Relaxed surfaces of AsGe2O6 (P42/mnm)

Miller indices refer to the conventional cell with roughly a = 4.5 Å, c = 8.7 Å. A slab's termination, or an adsorbate's site, needn't be the most stable one. Unless it was free, the lattice is the bulk crystal's, which may come from another functional.

A (110) slab (8 As, 16 Ge and 48 O atoms), relaxed in r2SCAN with the first 30 atoms held:
72
Lattice="6.3317 0 0 0 8.84 0 0 0 25.8928" pbc="T T F"
As 0 0 11.363
O 1.248 1.521 11.363
Ge 3.166 1.479 11.363
O 5.084 1.521 11.363
Ge 0 2.941 11.363
O 1.192 4.42 11.363
As 3.166 4.42 11.363
O 5.139 4.42 11.363
Ge 0 5.899 11.363
O 1.248 7.319 11.363
O 5.084 7.319 11.363
Ge 3.166 7.361 11.363
O 3.166 0 12.556
O 3.166 2.899 12.611
O 3.166 5.941 12.611
O 0 0 13.337
O 0 2.899 13.282
O 0 5.941 13.282
As 3.166 0 14.529
Ge 0 1.479 14.529
O 1.918 1.521 14.529
O 4.413 1.521 14.529
Ge 3.166 2.941 14.529
As 0 4.42 14.529
O 1.974 4.42 14.529
O 4.358 4.42 14.529
Ge 3.166 5.899 14.529
O 1.918 7.319 14.529
O 4.413 7.319 14.529
Ge 0 7.361 14.529
O 0 3.064 7.019
O 0 5.776 7.019
O 0 0 7.094
As 3.166 0 8.063
Ge 0 1.527 8.09
O 1.925 1.642 8.117
O 4.407 1.642 8.117
As 0 4.42 8.116
O 1.995 4.42 8.148
O 4.336 4.42 8.148
O 1.925 7.198 8.117
O 4.407 7.198 8.117
Ge 0 7.313 8.09
Ge 3.166 2.951 8.371
Ge 3.166 5.889 8.371
O 0 3.011 9.437
O 0 5.829 9.437
O 0 0 9.502
O 3.166 0 10.072
O 3.166 2.877 10.155
O 3.166 5.963 10.155
O 0 2.877 15.738
O 0 5.963 15.738
O 0 0 15.82
O 3.166 0 16.39
O 3.166 3.011 16.456
O 3.166 5.829 16.456
Ge 0 2.951 17.522
Ge 0 5.889 17.522
O 1.171 4.42 17.745
O 5.161 4.42 17.745
As 0 0 17.83
Ge 3.166 1.527 17.803
O 1.241 1.642 17.776
O 5.091 1.642 17.776
As 3.166 4.42 17.777
O 1.241 7.198 17.776
O 5.091 7.198 17.776
Ge 3.166 7.313 17.803
O 3.166 0 18.799
O 3.166 3.064 18.874
O 3.166 5.776 18.874

A (210) slab (12 As, 24 Ge and 72 O atoms), relaxed in r2SCAN with the first 48 atoms held:
108
Lattice="8.84 0 0 0 10.0112 0 0 0 26.4905" pbc="T T F"
O 1.521 2.821 10.954
O 7.319 2.821 10.954
O 4.42 2.873 10.972
O 0 7.385 11.219
O 2.899 7.402 11.167
O 5.941 7.402 11.167
As 0 4.004 11.349
Ge 2.941 4.004 11.349
Ge 5.899 4.004 11.349
O 0 0.624 11.479
O 2.899 0.607 11.532
O 5.941 0.607 11.532
O 4.42 5.136 11.726
O 1.521 5.188 11.744
O 7.319 5.188 11.744
Ge 1.479 7.008 12.35
As 4.42 7.008 12.35
Ge 7.361 7.008 12.35
O 1.521 8.828 12.957
O 7.319 8.828 12.957
O 4.42 8.88 12.974
O 0 3.38 13.221
O 2.899 3.398 13.169
O 5.941 3.398 13.169
As 0 0 13.351
Ge 2.941 0 13.351
Ge 5.899 0 13.351
O 0 6.631 13.481
O 2.899 6.613 13.534
O 5.941 6.613 13.534
O 4.42 1.131 13.728
O 1.521 1.184 13.746
O 7.319 1.184 13.746
Ge 1.479 3.003 14.352
As 4.42 3.003 14.352
Ge 7.361 3.003 14.352
O 1.521 4.823 14.959
O 7.319 4.823 14.959
O 4.42 4.876 14.976
O 0 9.387 15.224
O 2.899 9.405 15.171
O 5.941 9.405 15.171
As 0 6.007 15.354
Ge 2.941 6.007 15.354
Ge 5.899 6.007 15.354
O 0 2.626 15.483
O 2.899 2.609 15.536
O 5.941 2.609 15.536
O 4.42 1.116 6.844
As 0 1.977 6.755
O 1.536 0.944 6.895
O 7.304 0.944 6.895
O 3.061 5.479 7.274
O 5.779 5.479 7.274
O 0 5.429 7.379
Ge 2.939 1.97 7.488
Ge 5.901 1.97 7.488
O 1.642 3.253 7.684
O 7.198 3.253 7.684
O 4.42 3.259 7.762
As 4.42 4.971 8.239
Ge 1.539 5.006 8.253
Ge 7.301 5.006 8.253
O 4.42 7.145 8.85
O 1.604 6.879 8.928
O 7.236 6.879 8.928
As 0 7.943 9.128
O 0 1.379 9.191
O 3.016 1.454 9.28
O 5.824 1.454 9.28
Ge 2.951 8.024 9.502
Ge 5.889 8.024 9.502
O 0 4.6 9.649
O 3.012 4.678 9.561
O 5.828 4.678 9.561
O 1.661 9.268 9.611
O 7.179 9.268 9.611
O 4.42 9.3 9.777
Ge 1.434 0.998 10.27
Ge 7.406 0.998 10.27
As 4.42 1.024 10.448
O 1.401 7.154 15.619
O 4.42 7.204 15.609
O 7.439 7.154 15.619
As 4.42 8.923 16.369
Ge 1.475 8.952 16.448
Ge 7.365 8.952 16.448
O 4.42 0.7 16.891
O 0 5.352 16.986
O 1.626 0.782 17.093
O 7.214 0.782 17.093
O 2.854 5.541 17.127
O 5.986 5.541 17.127
Ge 3.005 1.979 17.225
Ge 5.835 1.979 17.225
As 0 1.91 17.446
O 3.022 8.517 17.396
O 5.818 8.517 17.396
O 0 8.647 17.488
O 1.699 3.107 17.896
O 7.141 3.107 17.896
O 4.42 2.794 17.968
Ge 1.577 4.879 18.295
Ge 7.263 4.879 18.295
As 4.42 5.889 18.817
O 0 4.903 19.261
O 2.967 5.048 19.503
O 5.873 5.048 19.503

A (211) slab (12 As, 24 Ge and 72 O atoms), relaxed in r2SCAN with the first 42 atoms held:
108
Lattice="9.9091 0 0 4.0457 9.1573 0 0 0 25.8702" pbc="T T F"
O 9.279 1.785 10.856
O 2.981 6.145 10.933
O 6.928 0.422 11.031
As 4.955 3.283 10.982
As 11.932 7.862 10.982
O 10.54 4.782 11.109
O 1.974 0.654 11.445
Ge 7.578 2.124 11.632
O 5.585 5.052 11.591
Ge 4.647 6.703 11.632
O 3.778 8.381 11.703
O 3.199 3.628 11.801
O 8.733 8.612 12.117
O 8.154 3.859 12.214
Ge 10.217 0.958 12.285
Ge 7.285 5.537 12.285
O 6.347 7.188 12.326
O 5.913 2.429 12.473
O 11.301 7.458 12.808
O 10.867 2.661 12.886
As 9.909 4.378 12.935
As 6.977 8.957 12.935
O 8.951 6.095 12.984
O 8.517 1.297 13.062
O 3.996 6.327 13.398
O 3.562 1.568 13.544
Ge 2.624 3.219 13.585
Ge 9.601 7.797 13.585
O 11.665 4.896 13.656
O 1.176 0.143 13.753
O 6.71 5.128 14.069
O 6.131 0.375 14.167
Ge 5.263 2.053 14.238
Ge 12.24 6.632 14.238
O 4.324 3.704 14.279
O 7.936 8.102 14.425
O 9.279 3.974 14.761
O 12.89 8.334 14.839
As 7.886 0.894 14.888
O 6.928 2.611 14.937
As 4.955 5.472 14.888
O 10.54 6.971 15.015
O 6.508 0.118 6.383
O 13.306 8.714 7.099
As 8.884 9.028 7.102
O 5.763 3.336 7.43
O 4.016 6.162 7.468
O 6.244 7.585 7.713
Ge 7.671 0.077 7.758
O 3.684 1.176 7.773
Ge 4.846 4.76 8.006
O 7.973 1.785 8.068
Ge 4.478 7.809 8.214
O 8.635 6.598 8.33
Ge 7.254 3.364 8.502
O 9.945 9.086 8.632
O 6.45 5.167 8.735
O 8.868 4.02 8.874
O 11.238 5.248 8.906
O 1.132 0.444 8.956
As 10.133 2.061 9.029
As 7.047 6.836 9.094
O 3.857 4.144 9.337
O 12.52 8.256 9.324
Ge 2.875 1.007 9.369
Ge 9.584 5.586 9.527
O 1.871 2.618 9.679
O 7.591 8.433 9.787
O 5.266 7.087 9.878
O 6.781 2.895 10.185
Ge 2.273 4.469 10.239
O 4.371 1.415 10.38
O 10.277 7.309 10.444
Ge 9.33 8.952 10.371
O 7.934 6.001 10.572
O 1.959 2.779 15.28
O 5.527 7.158 15.333
O 9.496 1.408 15.462
Ge 7.563 4.394 15.625
O 3.292 5.745 15.619
Ge 4.644 8.879 15.594
O 4.551 1.625 15.955
O 2.302 0.191 16.117
O 8.111 5.984 16.148
Ge 10.251 3.278 16.28
O 5.752 4.706 16.276
Ge 7.235 7.535 16.35
O 7.225 0.504 16.487
As 2.755 1.93 16.851
O 8.868 8.27 16.949
O 8.486 3.41 16.989
O 10.903 4.841 16.991
O 4.025 8.508 17.225
O 3.431 3.491 17.321
Ge 2.705 5.074 17.294
O 1.116 2.149 17.467
Ge 5.228 0.955 17.577
Ge 12.338 8.878 17.729
O 6.429 7.169 17.89
O 11.48 7.332 17.927
O 6.167 2.427 18.084
O 3.555 1.157 18.187
O 3.807 5.918 18.319
Ge 5.656 5.618 18.405
As 9.721 7.418 18.358
As 7.75 2.688 18.719
O 8.471 1.087 18.842
O 9.975 9.083 18.915

A (100) slab (6 As, 12 Ge and 36 O atoms), relaxed in r2SCAN with the first 22 atoms held:
54
Lattice="4.4772 0 0 0 8.84 0 0 0 26.8573" pbc="T T F"
O 3.121 2.899 10.953
O 3.121 5.941 10.953
O 0.882 1.521 11.427
O 0.882 7.319 11.427
O 0.843 4.42 11.466
As 0 0 12.309
Ge 0 2.941 12.309
Ge 0 5.899 12.309
O 3.595 1.521 13.192
O 3.634 4.42 13.152
O 3.595 7.319 13.192
O 1.396 0 13.705
O 1.356 2.899 13.666
O 1.356 5.941 13.666
Ge 2.239 1.479 14.548
As 2.239 4.42 14.548
Ge 2.239 7.361 14.548
O 3.082 0 15.391
O 3.121 2.899 15.43
O 3.121 5.941 15.43
O 0.882 1.521 15.904
O 0.882 7.319 15.904
O 0.888 1.629 7.034
O 0.448 4.42 7.008
O 0.888 7.211 7.034
As 0.068 0 7.478
Ge 0.083 2.944 7.969
Ge 0.083 5.896 7.969
O 3.464 1.676 8.669
O 3.464 7.164 8.669
O 3.453 4.42 8.84
O 1.315 0 9.167
O 1.307 3.041 9.37
O 1.307 5.799 9.37
Ge 2.23 1.456 9.977
Ge 2.23 7.384 9.977
As 2.274 4.42 10.15
O 3.068 0 10.869
O 0.829 4.42 15.988
As 0.035 0 16.707
Ge 4.468 2.964 16.881
Ge 4.468 5.876 16.881
O 3.545 1.379 17.488
O 3.545 7.461 17.488
O 3.553 4.42 17.691
O 1.215 0 18.018
O 1.225 2.744 18.189
O 1.225 6.096 18.189
Ge 2.321 1.476 18.888
Ge 2.321 7.364 18.888
As 2.306 4.42 19.38
O 2.687 0 19.849
O 3.126 2.791 19.824
O 3.126 6.049 19.824
